Relaxed structures from a DFT study of these cases:
- bis(ethylcyclopentadienyl)ruthenium adsorbed on a full inhibitor layer of pyridine (bound by pyridine → C5H4N* + ½ H2; 4.7 per nm²) on bare Cu(111)
- the reaction Ru(EtCp)2 → C14H17Ru* + H* (by C-H scission; Ru(EtCp)2 = bis(ethylcyclopentadienyl)ruthenium) at a full inhibitor layer of pyridine (bound by pyridine → C5H4N* + ½ H2; 4.7 per nm²) on bare Cu(111)
- the reaction Ru(EtCp)2 → Ru(EtCp)* + EtCp* (Ru(EtCp)2 = bis(ethylcyclopentadienyl)ruthenium) at a full inhibitor layer of pyridine (bound by pyridine → C5H4N* + ½ H2; 4.7 per nm²) on bare Cu(111)
- the reaction [C5H4N]* + Ru(EtCp)2 → EtCp* + [C5H4N]Ru(EtCp)* (Ru(EtCp)2 = bis(ethylcyclopentadienyl)ruthenium) at a full inhibitor layer of pyridine (bound by pyridine → C5H4N* + ½ H2; 4.7 per nm²) on bare Cu(111)
- bis(ethylcyclopentadienyl)ruthenium adsorbed on a full inhibitor layer of pyridine (bound by pyridine → C5H4N* + ½ H2; 4.7 per nm²), less one molecule per cell, on bare Cu(111)
- the reaction Ru(EtCp)2 → C14H17Ru* + H* (by C-H scission; Ru(EtCp)2 = bis(ethylcyclopentadienyl)ruthenium) at a full inhibitor layer of pyridine (bound by pyridine → C5H4N* + ½ H2; 4.7 per nm²), less one molecule per cell, on bare Cu(111)
- the reaction [C5H4N]* + Ru(EtCp)2 → EtCp* + [C5H4N]Ru(EtCp)* (Ru(EtCp)2 = bis(ethylcyclopentadienyl)ruthenium) at a full inhibitor layer of pyridine (bound by pyridine → C5H4N* + ½ H2; 4.7 per nm²), less one molecule per cell, on bare Cu(111)

They can include metastable forms and reference structures, such as a clean host or a free molecule. Learned potentials proposed many of the starting structures, and made any amorphous part.

A slab (C30Cu108H24N6), relaxed in r2SCAN+rVV10 with the first 54 atoms held:
168
Lattice="13.0813 0 0 -6.5407 11.3288 0 0 0 25" pbc="T T F"
Cu 2.907 0 6
Cu 7.267 0 6
Cu 11.628 0 6
Cu 0.727 1.259 6
Cu 5.087 1.259 6
Cu 9.448 1.259 6
Cu -1.454 2.518 6
Cu 2.907 2.518 6
Cu 7.267 2.518 6
Cu 0.727 3.776 6
Cu 5.087 3.776 6
Cu 9.448 3.776 6
Cu -1.454 5.035 6
Cu 2.907 5.035 6
Cu 7.267 5.035 6
Cu -3.634 6.294 6
Cu 0.727 6.294 6
Cu 5.087 6.294 6
Cu -1.454 7.553 6
Cu 2.907 7.553 6
Cu 7.267 7.553 6
Cu -3.634 8.811 6
Cu 0.727 8.811 6
Cu 5.087 8.811 6
Cu -5.814 10.07 6
Cu -1.453 10.07 6
Cu 2.907 10.07 6
Cu 1.454 0 8.056
Cu 5.814 0 8.056
Cu 10.174 0 8.056
Cu -0.727 1.259 8.056
Cu 3.634 1.259 8.056
Cu 7.994 1.259 8.056
Cu 1.454 2.518 8.056
Cu 5.814 2.518 8.056
Cu 10.174 2.518 8.056
Cu -0.727 3.776 8.056
Cu 3.634 3.776 8.056
Cu 7.994 3.776 8.056
Cu -2.907 5.035 8.056
Cu 1.454 5.035 8.056
Cu 5.814 5.035 8.056
Cu -0.727 6.294 8.056
Cu 3.634 6.294 8.056
Cu 7.994 6.294 8.056
Cu -2.907 7.553 8.056
Cu 1.454 7.553 8.056
Cu 5.814 7.553 8.056
Cu -5.087 8.811 8.056
Cu -0.727 8.811 8.056
Cu 3.634 8.811 8.056
Cu -2.907 10.07 8.056
Cu 1.454 10.07 8.056
Cu 5.814 10.07 8.056
Cu 8.695 0.014 10.13
Cu 2.146 1.233 10.084
Cu 6.538 1.253 10.061
Cu 10.897 1.262 10.135
Cu 8.731 2.508 10.104
Cu -2.178 3.769 10.071
Cu 0.02 4.994 10.11
Cu 4.352 5.007 10.105
Cu -2.199 6.279 10.075
Cu 2.186 6.275 10.087
Cu 6.517 6.256 10.117
Cu 0.003 7.54 10.063
Cu 4.353 7.547 10.06
Cu 8.72 7.52 10.052
Cu -2.162 8.811 10.104
Cu 2.179 8.805 10.07
Cu 6.534 8.789 10.076
Cu -4.382 10.037 10.075
Cu -0.012 10.069 10.128
Cu 4.365 10.103 10.1
Cu -6.528 11.32 10.141
Cu -2.162 11.317 10.101
Cu 0.003 2.496 10.22
Cu 4.348 2.496 10.164
Cu 2.179 3.755 10.157
Cu 6.509 3.786 10.157
Cu 8.699 5.013 10.15
Cu -3.624 11.238 12.03
Cu 7.264 2.518 12.053
Cu -1.424 5.084 12.075
Cu 2.888 5.102 12.141
Cu -3.574 6.324 12.142
Cu 0.731 6.328 12.116
Cu 5.053 6.369 12.121
Cu -1.397 7.519 12.091
Cu 7.279 7.482 12.058
Cu 2.881 7.581 12.116
Cu -3.61 8.746 12.067
Cu 0.75 8.792 12.106
Cu 5.064 8.828 12.061
Cu 7.341 9.904 12.126
Cu 2.895 10.034 12.107
Cu 11.643 0.036 12.185
Cu 9.38 1.143 12.194
Cu 5.131 1.228 12.164
Cu 2.864 2.359 12.155
Cu -1.503 2.612 12.21
Cu 9.492 3.79 12.15
Cu 0.676 11.326 12.205
Cu 5.016 3.706 12.256
Cu 0.706 3.867 12.281
Cu 7.224 4.974 12.286
Cu -1.499 9.933 12.252
Cu 0.693 1.172 12.385
C 10.277 2.951 13.845
C 4.339 5.838 13.845
C 12.728 0.031 13.926
C 5.971 0.459 13.853
C 1.891 2.103 13.892
N 9.632 1.759 14.05
N 4.466 4.488 14.047
C 8.911 6.296 13.965
N 6.781 10.127 13.982
N 1.179 3.251 14.133
N -1.184 10.59 14.12
N 7.802 5.528 14.167
H 2.914 0.45 14.815
H 6.775 2.239 14.75
H -1.955 4.655 14.834
H 3.931 7.725 14.793
C 6.303 1.28 14.946
H -2.636 7.449 14.9
C 2.344 1.356 14.996
C 10.61 3.714 14.978
C 4.033 6.656 14.952
H 7.37 8.46 15.035
C 12.299 0.584 15.141
C -3.532 6.866 15.079
C 6.896 9.432 15.114
H 11.915 1.592 15.15
H 8.865 0.337 15.319
C 9.333 1.315 15.268
H 4.371 2.881 15.328
C 4.277 3.955 15.263
C 0.906 3.648 15.377
C 7.343 5.315 15.406
C -1.443 10.199 15.366
H 0.365 4.585 15.471
H 6.477 4.675 15.493
H -1.935 9.24 15.476
C 6.028 0.883 16.247
C 3.884 6.11 16.214
C 2.035 1.748 16.288
C 10.253 3.287 16.25
C 6.42 9.927 16.318
C 5.853 11.197 16.324
C 9.604 2.066 16.405
C 3.998 4.729 16.374
C 9.062 6.667 16.36
C 1.297 2.911 16.486
C 7.932 5.872 16.53
C -1.12 10.98 16.468
H 2.363 1.152 17.134
H 6.287 1.529 17.081
H 10.485 3.898 17.116
H 3.673 6.748 17.066
H -3.526 7.116 17.217
H 6.506 9.331 17.218
H 12.035 0.307 17.25
H 3.868 4.256 17.339
H 9.327 1.688 17.381
H 1.04 3.258 17.48
H 7.514 5.673 17.509
H -1.348 10.628 17.467

A slab (C44Cu108H42N6Ru), relaxed in r2SCAN+rVV10 with the first 54 atoms held:
201
Lattice="13.0813 0 0 -6.5407 11.3288 0 0 0 30" pbc="T T F"
Cu 2.907 0 6
Cu 7.267 0 6
Cu 11.628 0 6
Cu 0.727 1.259 6
Cu 5.087 1.259 6
Cu 9.448 1.259 6
Cu -1.454 2.518 6
Cu 2.907 2.518 6
Cu 7.267 2.518 6
Cu 0.727 3.776 6
Cu 5.087 3.776 6
Cu 9.448 3.776 6
Cu -1.454 5.035 6
Cu 2.907 5.035 6
Cu 7.267 5.035 6
Cu -3.634 6.294 6
Cu 0.727 6.294 6
Cu 5.087 6.294 6
Cu -1.454 7.553 6
Cu 2.907 7.553 6
Cu 7.267 7.553 6
Cu -3.634 8.811 6
Cu 0.727 8.811 6
Cu 5.087 8.811 6
Cu -5.814 10.07 6
Cu -1.453 10.07 6
Cu 2.907 10.07 6
Cu 1.454 0 8.056
Cu 5.814 0 8.056
Cu 10.174 0 8.056
Cu -0.727 1.259 8.056
Cu 3.634 1.259 8.056
Cu 7.994 1.259 8.056
Cu 1.454 2.518 8.056
Cu 5.814 2.518 8.056
Cu 10.174 2.518 8.056
Cu -0.727 3.776 8.056
Cu 3.634 3.776 8.056
Cu 7.994 3.776 8.056
Cu -2.907 5.035 8.056
Cu 1.454 5.035 8.056
Cu 5.814 5.035 8.056
Cu -0.727 6.294 8.056
Cu 3.634 6.294 8.056
Cu 7.994 6.294 8.056
Cu -2.907 7.553 8.056
Cu 1.454 7.553 8.056
Cu 5.814 7.553 8.056
Cu -5.087 8.811 8.056
Cu -0.727 8.811 8.056
Cu 3.634 8.811 8.056
Cu -2.907 10.07 8.056
Cu 1.454 10.07 8.056
Cu 5.814 10.07 8.056
Cu 2.161 1.235 10.037
Cu 6.545 1.242 10.042
Cu 8.718 7.525 10.048
Cu 10.889 1.263 10.127
Cu 4.348 2.491 10.121
Cu 8.735 2.514 10.099
Cu -2.172 3.787 10.055
Cu 2.167 3.752 10.136
Cu 6.506 3.784 10.125
Cu 4.343 5.026 10.102
Cu 8.7 5.025 10.131
Cu -2.197 6.284 10.087
Cu 2.166 6.3 10.149
Cu 6.511 6.256 10.135
Cu 0.028 7.525 10.126
Cu 4.36 7.551 10.141
Cu -2.161 8.804 10.099
Cu 2.177 8.801 10.058
Cu 6.525 8.776 10.088
Cu -4.393 10.038 10.074
Cu 0 10.049 10.138
Cu 4.365 10.063 10.111
Cu -2.162 11.304 10.083
Cu 6.528 11.315 10.098
Cu 8.718 0.016 10.157
Cu -0.011 2.514 10.164
Cu 0.045 5.026 10.181
Cu 7.254 2.507 12.021
Cu -3.63 11.25 12.013
Cu 11.597 0.084 12.14
Cu 0.735 1.168 12.135
Cu 5.122 1.212 12.113
Cu 2.878 2.376 12.121
Cu 9.497 3.807 12.113
Cu -1.436 5.097 12.077
Cu 2.859 5.054 12.101
Cu -1.426 7.537 12.09
Cu 7.326 7.473 12.074
Cu -3.634 8.786 12.067
Cu -5.763 9.981 12.131
Cu 2.912 10.057 12.123
Cu 7.226 0.02 12.183
Cu -1.485 2.622 12.163
Cu 5.002 3.679 12.172
Cu 7.232 4.933 12.236
Cu 5.062 6.32 12.207
Cu -3.585 6.355 12.168
Cu 2.913 7.573 12.181
Cu 0.758 8.807 12.166
Cu 5.148 8.788 12.18
Cu -1.506 9.944 12.235
Cu 9.368 1.206 12.265
Cu 0.705 3.812 12.314
Cu 0.701 6.352 12.501
H 2.221 8.871 13.063
C 6.053 0.431 13.797
C 1.81 1.82 13.763
C 10.413 3.063 13.802
N 6.12 9.617 13.861
C 5.635 10.9 13.904
N 4.56 4.306 13.998
C 4.755 5.66 14.003
C 8.772 6.276 13.963
N 9.667 1.959 14.116
N 1.051 2.903 14.124
N 7.887 5.249 14.125
N -1.229 10.642 14.091
H 2.838 0.079 14.481
C 0.617 6.543 14.469
H 6.941 2.193 14.617
H -1.66 4.784 14.616
H 3.678 9.158 14.749
C 2.275 0.958 14.772
C 6.357 1.311 14.848
H 6.989 8.01 14.815
C -2.232 3.891 14.851
H 1.345 10.435 14.89
H 4.092 2.575 14.998
H 2.434 5.367 14.96
H -3.251 7.831 14.971
C 6.586 9.002 14.964
C 12.148 0.211 15.148
C 4.297 3.626 15.121
C -3.888 6.967 15.108
H -1.243 7.618 15.064
H 11.828 1.24 15.201
C 4.741 6.303 15.245
C 7.505 4.856 15.341
C 1.55 5.86 15.316
H 4.873 7.372 15.272
C -1.666 10.411 15.325
C 9.381 1.661 15.384
C 0.75 3.112 15.406
H 6.8 4.036 15.383
C -0.399 7.023 15.373
H -2.276 9.526 15.459
H 8.819 0.757 15.555
H 0.108 3.949 15.614
C 3.075 9.253 15.639
C 1.835 9.948 15.718
C 5.914 1.068 16.138
C 2.024 1.222 16.108
C 10.56 3.576 16.17
Ru 1.467 7.863 16.153
C 6.525 9.592 16.209
C 6.001 10.88 16.298
C 1.242 2.321 16.433
C 9.811 2.44 16.447
C 4.3 4.232 16.364
C 4.553 5.596 16.422
C 8.784 6.575 16.374
C -1.399 11.269 16.383
C 7.94 5.48 16.498
C 1.078 5.829 16.668
C -0.155 6.556 16.718
H 2.405 0.562 16.879
H 6.158 1.758 16.94
C 3.346 8.694 16.918
H -2.161 4.21 16.971
H 6.874 9.05 17.08
C 1.361 9.84 17.063
H 4.223 8.134 17.197
H 12.468 0.046 17.261
H 4.092 3.645 17.251
H -3.968 7.116 17.254
H -2.169 8.415 17.296
H 4.562 6.104 17.38
H -1.776 11.038 17.372
H 9.567 2.146 17.46
H 0.987 2.56 17.459
H 7.6 5.125 17.463
H 1.546 5.321 17.502
H 0.463 10.278 17.459
C 2.28 9.037 17.805
H -1.839 5.971 17.884
C -1.015 6.694 17.938
C -1.611 8.076 18.17
H -0.822 8.805 18.353
H -0.419 6.406 18.81
H -2.291 8.071 19.025
C 2.229 8.741 19.268
H 2.665 7.754 19.455
H 1.187 8.687 19.598
H 4.023 9.847 19.784
H 2.539 10.787 19.924
C 2.974 9.799 20.086
H 2.936 9.58 21.155

A slab (C44Cu108H42N6Ru), relaxed in r2SCAN+rVV10 with the first 54 atoms held:
201
Lattice="13.0813 0 0 -6.5407 11.3288 0 0 0 30" pbc="T T F"
Cu 2.907 0 6
Cu 7.267 0 6
Cu 11.628 0 6
Cu 0.727 1.259 6
Cu 5.087 1.259 6
Cu 9.448 1.259 6
Cu -1.454 2.518 6
Cu 2.907 2.518 6
Cu 7.267 2.518 6
Cu 0.727 3.776 6
Cu 5.087 3.776 6
Cu 9.448 3.776 6
Cu -1.454 5.035 6
Cu 2.907 5.035 6
Cu 7.267 5.035 6
Cu -3.634 6.294 6
Cu 0.727 6.294 6
Cu 5.087 6.294 6
Cu -1.454 7.553 6
Cu 2.907 7.553 6
Cu 7.267 7.553 6
Cu -3.634 8.811 6
Cu 0.727 8.811 6
Cu 5.087 8.811 6
Cu -5.814 10.07 6
Cu -1.453 10.07 6
Cu 2.907 10.07 6
Cu 1.454 0 8.056
Cu 5.814 0 8.056
Cu 10.174 0 8.056
Cu -0.727 1.259 8.056
Cu 3.634 1.259 8.056
Cu 7.994 1.259 8.056
Cu 1.454 2.518 8.056
Cu 5.814 2.518 8.056
Cu 10.174 2.518 8.056
Cu -0.727 3.776 8.056
Cu 3.634 3.776 8.056
Cu 7.994 3.776 8.056
Cu -2.907 5.035 8.056
Cu 1.454 5.035 8.056
Cu 5.814 5.035 8.056
Cu -0.727 6.294 8.056
Cu 3.634 6.294 8.056
Cu 7.994 6.294 8.056
Cu -2.907 7.553 8.056
Cu 1.454 7.553 8.056
Cu 5.814 7.553 8.056
Cu -5.087 8.811 8.056
Cu -0.727 8.811 8.056
Cu 3.634 8.811 8.056
Cu -2.907 10.07 8.056
Cu 1.454 10.07 8.056
Cu 5.814 10.07 8.056
Cu -2.167 3.773 10.047
Cu 8.71 7.524 10.046
Cu 8.706 0.028 10.131
Cu 2.142 1.228 10.062
Cu 6.544 1.227 10.056
Cu 10.892 1.256 10.138
Cu 4.345 2.495 10.131
Cu 8.732 2.51 10.091
Cu 2.164 3.745 10.119
Cu 6.501 3.783 10.126
Cu 4.347 5.02 10.098
Cu 8.694 5.02 10.116
Cu -2.197 6.279 10.075
Cu 2.161 6.288 10.122
Cu 6.523 6.258 10.119
Cu 0.031 7.533 10.122
Cu 4.349 7.534 10.08
Cu -2.165 8.802 10.089
Cu 2.177 8.8 10.068
Cu 6.535 8.772 10.094
Cu -4.395 10.034 10.073
Cu -0.01 10.049 10.133
Cu 4.352 10.091 10.106
Cu -2.171 11.304 10.084
Cu 6.539 11.309 10.124
Cu -0.002 2.499 10.182
Cu 0.044 5.023 10.166
Cu 7.249 2.497 12.019
Cu -3.645 11.249 12.017
Cu 5.124 1.219 12.106
Cu 2.867 2.37 12.114
Cu 9.5 3.824 12.082
Cu 2.864 5.036 12.072
Cu -1.435 5.091 12.062
Cu -3.593 6.346 12.13
Cu 5.085 6.358 12.142
Cu -1.425 7.527 12.075
Cu 7.314 7.464 12.111
Cu 2.92 7.553 12.118
Cu -3.622 8.766 12.051
Cu 5.069 8.817 12.069
Cu 2.915 10.062 12.118
Cu 7.222 0.005 12.244
Cu 11.618 0.041 12.188
Cu 9.376 1.223 12.242
Cu -1.492 2.612 12.164
Cu 4.989 3.703 12.21
Cu 7.234 4.919 12.238
Cu 0.757 8.795 12.188
Cu -1.53 9.937 12.229
Cu 7.327 9.902 12.154
Cu 0.691 1.156 12.261
Cu 0.698 3.826 12.296
Cu 0.73 6.372 12.429
H 1.516 10.066 13.044
C 5.892 0.463 13.814
C 1.884 1.952 13.804
C 10.395 3.112 13.776
C 8.758 6.301 13.924
C 6.015 11.288 13.932
N 4.657 4.452 14.046
C 4.937 5.787 13.967
N 6.768 10.15 14.019
N 9.587 2.046 14.08
N 1.105 3.033 14.125
N 7.92 5.243 14.131
N -1.297 10.617 14.102
C 0.763 6.648 14.385
H 2.966 0.275 14.586
H 6.667 2.269 14.642
H -1.604 4.778 14.601
H 3.538 9.574 14.563
C 2.375 1.144 14.843
C -2.215 3.91 14.832
H 2.681 5.617 14.822
C 6.156 1.343 14.874
H -3.229 7.865 14.868
C -3.853 6.999 15.044
H -1.169 7.553 15.034
H 1.123 10.635 15.047
C 12.163 0.556 15.137
H 11.658 1.503 15.107
H 5.272 7.568 15.1
H 7.667 8.687 15.143
H 4.097 2.829 15.175
C 4.382 3.869 15.219
C 1.768 6.03 15.205
C 5.035 6.513 15.159
C 7.068 9.587 15.19
C 9.255 1.777 15.344
C -0.264 7.038 15.317
C -1.669 10.325 15.345
C 0.807 3.294 15.397
H 6.947 4.001 15.45
C 7.615 4.846 15.365
H 8.62 0.924 15.506
H -2.193 9.388 15.483
C 3.011 9.553 15.509
H 0.162 4.136 15.573
C 1.738 10.138 15.774
C 10.567 3.595 16.149
Ru 1.57 8.004 16.073
C 5.764 1.047 16.171
C 2.108 1.448 16.168
C 8.894 6.604 16.332
C 9.739 2.513 16.414
C 4.46 4.556 16.418
C 4.824 5.898 16.383
C 6.616 10.105 16.392
C -1.437 11.178 16.414
C 5.88 11.283 16.357
C 1.305 2.543 16.452
C 8.084 5.491 16.499
C 1.328 5.944 16.563
C 0.046 6.576 16.648
C 3.452 8.93 16.709
H 4.391 8.426 16.853
H 2.504 0.827 16.964
H 5.968 1.743 16.979
H -2.107 4.189 16.959
C 1.418 9.907 17.144
H -3.822 7.156 17.192
H 12.059 0.41 17.273
H 4.231 4.048 17.346
H 4.914 6.456 17.308
H 6.847 9.597 17.321
H 9.467 2.231 17.424
H 1.844 5.457 17.379
H -1.911 8.417 17.394
H -1.763 10.898 17.408
H 1.044 2.813 17.468
H 7.804 5.128 17.48
H -1.648 5.911 17.745
C 2.465 9.126 17.723
H 0.535 10.248 17.656
C -0.814 6.611 17.877
C -1.395 7.97 18.245
H -0.604 8.657 18.541
H -0.227 6.228 18.718
H -2.109 7.881 19.068
H 3.129 7.77 19.217
C 2.593 8.723 19.156
H 1.6 8.549 19.582
H 4.331 9.954 19.572
H 2.796 10.736 19.943
C 3.331 9.784 19.976
H 3.431 9.486 21.022

A slab (C30Cu108H24N6), relaxed in r2SCAN+rVV10 with the first 54 atoms held:
168
Lattice="13.0813 0 0 -6.5407 11.3288 0 0 0 25" pbc="T T F"
Cu 2.907 0 6
Cu 7.267 0 6
Cu 11.628 0 6
Cu 0.727 1.259 6
Cu 5.087 1.259 6
Cu 9.448 1.259 6
Cu -1.454 2.518 6
Cu 2.907 2.518 6
Cu 7.267 2.518 6
Cu 0.727 3.776 6
Cu 5.087 3.776 6
Cu 9.448 3.776 6
Cu -1.454 5.035 6
Cu 2.907 5.035 6
Cu 7.267 5.035 6
Cu -3.634 6.294 6
Cu 0.727 6.294 6
Cu 5.087 6.294 6
Cu -1.454 7.553 6
Cu 2.907 7.553 6
Cu 7.267 7.553 6
Cu -3.634 8.811 6
Cu 0.727 8.811 6
Cu 5.087 8.811 6
Cu -5.814 10.07 6
Cu -1.453 10.07 6
Cu 2.907 10.07 6
Cu 1.454 0 8.056
Cu 5.814 0 8.056
Cu 10.174 0 8.056
Cu -0.727 1.259 8.056
Cu 3.634 1.259 8.056
Cu 7.994 1.259 8.056
Cu 1.454 2.518 8.056
Cu 5.814 2.518 8.056
Cu 10.174 2.518 8.056
Cu -0.727 3.776 8.056
Cu 3.634 3.776 8.056
Cu 7.994 3.776 8.056
Cu -2.907 5.035 8.056
Cu 1.454 5.035 8.056
Cu 5.814 5.035 8.056
Cu -0.727 6.294 8.056
Cu 3.634 6.294 8.056
Cu 7.994 6.294 8.056
Cu -2.907 7.553 8.056
Cu 1.454 7.553 8.056
Cu 5.814 7.553 8.056
Cu -5.087 8.811 8.056
Cu -0.727 8.811 8.056
Cu 3.634 8.811 8.056
Cu -2.907 10.07 8.056
Cu 1.454 10.07 8.056
Cu 5.814 10.07 8.056
Cu 8.695 0.015 10.135
Cu 2.144 1.233 10.084
Cu 6.537 1.251 10.061
Cu 10.897 1.262 10.134
Cu 8.731 2.506 10.103
Cu -2.177 3.77 10.068
Cu 0.021 4.993 10.11
Cu 4.352 5.006 10.105
Cu 8.698 5.014 10.146
Cu -2.2 6.279 10.076
Cu 2.186 6.275 10.087
Cu 6.517 6.255 10.118
Cu 0.003 7.539 10.064
Cu 4.351 7.546 10.06
Cu 8.719 7.521 10.053
Cu -2.163 8.809 10.104
Cu 2.179 8.806 10.071
Cu 6.533 8.787 10.077
Cu -4.383 10.036 10.075
Cu -0.012 10.069 10.127
Cu 4.364 10.102 10.101
Cu -6.53 11.319 10.14
Cu -2.163 11.315 10.102
Cu 0.004 2.496 10.22
Cu 4.348 2.494 10.164
Cu 2.179 3.754 10.157
Cu 6.509 3.785 10.154
Cu -3.626 11.238 12.029
Cu 7.263 2.515 12.05
Cu 9.491 3.792 12.142
Cu -1.425 5.085 12.074
Cu 2.888 5.102 12.14
Cu -3.575 6.324 12.142
Cu 0.731 6.328 12.118
Cu 5.052 6.369 12.122
Cu -1.399 7.519 12.091
Cu 7.28 7.478 12.062
Cu 2.88 7.582 12.118
Cu -3.611 8.747 12.068
Cu 0.749 8.793 12.105
Cu 5.064 8.828 12.063
Cu 7.34 9.903 12.126
Cu 2.896 10.035 12.11
Cu 11.638 0.038 12.183
Cu 9.381 1.147 12.204
Cu 5.129 1.224 12.165
Cu 2.862 2.358 12.154
Cu -1.501 2.614 12.204
Cu 0.678 11.327 12.207
Cu 5.015 3.703 12.252
Cu 0.707 3.867 12.285
Cu 7.224 4.967 12.279
Cu -1.502 9.933 12.251
Cu 0.69 1.17 12.39
C 10.292 2.973 13.839
C 4.349 5.832 13.848
C 12.736 0.04 13.925
C 5.997 0.437 13.852
C 1.888 2.1 13.893
N 4.468 4.48 14.042
C 8.899 6.294 13.962
N 6.77 10.127 13.981
N 9.638 1.788 14.057
N 1.187 3.254 14.137
N -1.19 10.585 14.12
N 7.804 5.505 14.161
H 6.813 2.214 14.745
H 2.903 0.44 14.81
H -1.92 4.68 14.804
H 3.961 7.716 14.808
C 6.315 1.269 14.942
H -2.675 7.477 14.904
C 2.342 1.35 14.994
C 10.638 3.744 14.961
C 4.055 6.645 14.961
H 7.317 8.445 15.034
C 12.302 0.594 15.137
H 11.933 1.608 15.145
C -3.559 6.875 15.079
C 6.859 9.425 15.111
H 8.87 0.386 15.346
C 9.345 1.358 15.282
H 4.368 2.867 15.314
C 4.281 3.942 15.256
C 0.926 3.654 15.383
C 7.346 5.281 15.398
C -1.497 10.223 15.364
H 0.395 4.595 15.48
H 6.491 4.625 15.481
H -2.016 9.278 15.475
C 5.992 0.901 16.239
C 10.288 3.331 16.24
C 3.911 6.094 16.221
C 2.044 1.745 16.287
C 6.378 9.922 16.312
C 5.833 11.202 16.319
C 9.632 2.117 16.41
C 4.015 4.712 16.373
C 9.033 6.668 16.358
C 1.317 2.915 16.49
C 7.919 5.85 16.524
C -1.193 11.016 16.462
H 2.373 1.146 17.131
H 6.237 1.557 17.07
H 10.532 3.949 17.099
H 3.709 6.729 17.077
H 12.011 0.313 17.243
H -3.567 7.127 17.217
H 6.443 9.32 17.211
H 3.889 4.234 17.337
H 9.361 1.749 17.392
H 1.07 3.265 17.485
H 7.5 5.643 17.501
H -1.463 10.689 17.459
